Relaxed structures from a DFT study of the gas-phase oxidative addition Pt(CH3)2(cod) + Si2H6 → Pt(SiH3)2(CH3)2(cod); cod: 1,5-cyclooctadiene

They can include metastable forms and fragments. Learned potentials proposed many of the starting structures.

A free molecule (10 C, 24 H, 1 Pt and 2 Si atoms, singlet), relaxed in ωB97X-D3(BJ):
37
pbc="F F F"
Pt -0.331 -0.134 -0.613
C 0.751 0.81 -2.25
H 0.767 1.907 -2.191
H 1.789 0.446 -2.28
H 0.285 0.54 -3.21
C -0.354 -1.737 -1.958
H 0.686 -1.906 -2.274
H -0.732 -2.673 -1.518
H -0.954 -1.514 -2.849
C -0.623 1.04 1.304
H -1.68 1.319 1.327
C 0.199 1.767 0.443
H -0.274 2.567 -0.134
C 1.706 1.875 0.555
H 2.076 2.287 -0.394
H 1.96 2.621 1.331
C 2.426 0.545 0.838
H 2.53 0.384 1.921
H 3.453 0.61 0.449
C 1.755 -0.677 0.227
H 2.245 -1.128 -0.64
C 0.829 -1.45 0.905
H 0.657 -2.468 0.546
C 0.315 -1.155 2.3
H -0.55 -1.81 2.479
H 1.08 -1.457 3.039
C -0.103 0.306 2.537
H -0.892 0.325 3.304
H 0.733 0.888 2.954
Si -2.183 -1.393 0.227
H -1.777 -2.76 0.673
H -3.207 -1.626 -0.832
H -2.921 -0.791 1.379
Si -2.103 0.904 -1.713
H -3.305 1.053 -0.838
H -1.73 2.296 -2.097
H -2.524 0.189 -2.944
